Relaxed crystal structures

PrNi2Pd2Al (Cmmm), relaxed in r2SCAN:
{"group": "Cmmm", "cell": {"a": 5.497, "b": 8.555, "c": 4.134}, "sites": [["Pr", "2a", 0, 0, 0], ["Ni", "4i", 0, 0.3482, 0], ["Pd", "4f", 0.25, 0.25, 0.5], ["Al", "2c", 0.5, 0, 0.5]]}

CaNi2Cu2Al (Cmmm), relaxed in r2SCAN:
{"group": "Cmmm", "cell": {"a": 5.168, "b": 8.672, "c": 3.926}, "sites": [["Ca", "2a", 0, 0, 0], ["Ni", "4i", 0, 0.3395, 0], ["Cu", "4f", 0.25, 0.25, 0.5], ["Al", "2c", 0.5, 0, 0.5]]}

CaNi2Cu2Si (Cmmm), relaxed in r2SCAN:
{"group": "Cmmm", "cell": {"a": 5.206, "b": 8.511, "c": 3.83}, "sites": [["Ca", "2a", 0, 0, 0], ["Ni", "4i", 0, 0.3506, 0], ["Cu", "4f", 0.25, 0.25, 0.5], ["Si", "2c", 0.5, 0, 0.5]]}

YNi2Cu2Zn (Cmmm), relaxed in r2SCAN:
{"group": "Cmmm", "cell": {"a": 4.97, "b": 8.599, "c": 4.005}, "sites": [["Y", "2a", 0, 0, 0], ["Ni", "4i", 0, 0.3328, 0], ["Cu", "4f", 0.25, 0.25, 0.5], ["Zn", "2c", 0.5, 0, 0.5]]}

CaNi2CuZn2 (Cmmm), relaxed in r2SCAN:
{"group": "Cmmm", "cell": {"a": 5.146, "b": 8.831, "c": 3.934}, "sites": [["Ca", "2a", 0, 0, 0], ["Ni", "4i", 0, 0.3335, 0], ["Zn", "4f", 0.25, 0.25, 0.5], ["Cu", "2c", 0.5, 0, 0.5]]}

YNi2CuZn2 (Cmmm), relaxed in PBEsol:
{"group": "Cmmm", "cell": {"a": 5.013, "b": 8.617, "c": 4.001}, "sites": [["Y", "2a", 0, 0, 0], ["Ni", "4i", 0, 0.3336, 0], ["Zn", "4f", 0.25, 0.25, 0.5], ["Cu", "2c", 0.5, 0, 0.5]]}

YNi2CuBe2 (Cmmm), relaxed in PBEsol:
{"group": "Cmmm", "cell": {"a": 4.964, "b": 8.585, "c": 3.465}, "sites": [["Y", "2a", 0, 0, 0], ["Be", "4i", 0, 0.3255, 0], ["Ni", "4f", 0.25, 0.25, 0.5], ["Cu", "2c", 0.5, 0, 0.5]]}

LaNi2CuZn2 (Cmmm), relaxed in PBEsol:
{"group": "Cmmm", "cell": {"a": 5.145, "b": 8.873, "c": 4.023}, "sites": [["La", "2a", 0, 0, 0], ["Ni", "4i", 0, 0.3336, 0], ["Zn", "4f", 0.25, 0.25, 0.5], ["Cu", "2c", 0.5, 0, 0.5]]}

LuNi2CuZn2 (Cmmm), relaxed in r2SCAN:
{"group": "Cmmm", "cell": {"a": 4.988, "b": 8.552, "c": 4.021}, "sites": [["Lu", "2a", 0, 0, 0], ["Ni", "4i", 0, 0.3332, 0], ["Zn", "4f", 0.25, 0.25, 0.5], ["Cu", "2c", 0.5, 0, 0.5]]}

LuNi2Cu2Al (Cmmm), relaxed in r2SCAN:
{"group": "Cmmm", "cell": {"a": 4.981, "b": 8.476, "c": 3.996}, "sites": [["Lu", "2a", 0, 0, 0], ["Ni", "4i", 0, 0.3382, 0], ["Cu", "4f", 0.25, 0.25, 0.5], ["Al", "2c", 0.5, 0, 0.5]]}

LuNi2Cu2Be (Cmmm), relaxed in PBEsol:
{"group": "Cmmm", "cell": {"a": 4.931, "b": 8.058, "c": 3.846}, "sites": [["Lu", "2a", 0, 0, 0], ["Ni", "4i", 0, 0.3482, 0], ["Cu", "4f", 0.25, 0.25, 0.5], ["Be", "2c", 0.5, 0, 0.5]]}

ScNi2Cu2Zn (Cmmm), relaxed in PBEsol:
{"group": "Cmmm", "cell": {"a": 4.764, "b": 8.315, "c": 4.016}, "sites": [["Sc", "2a", 0, 0, 0], ["Ni", "4i", 0, 0.3328, 0], ["Cu", "4f", 0.25, 0.25, 0.5], ["Zn", "2c", 0.5, 0, 0.5]]}

ScNi2CuBe2 (Cmmm), relaxed in r2SCAN:
{"group": "Cmmm", "cell": {"a": 4.582, "b": 8.275, "c": 3.72}, "sites": [["Sc", "2a", 0, 0, 0], ["Ni", "4i", 0, 0.3142, 0], ["Be", "4f", 0.25, 0.25, 0.5], ["Cu", "2c", 0.5, 0, 0.5]]}

LiLuNi2Zn2 (Cmmm), relaxed in r2SCAN:
{"group": "Cmmm", "cell": {"a": 5.024, "b": 8.612, "c": 4.054}, "sites": [["Lu", "2a", 0, 0, 0], ["Ni", "4i", 0, 0.3213, 0], ["Zn", "4f", 0.25, 0.25, 0.5], ["Li", "2c", 0.5, 0, 0.5]]}
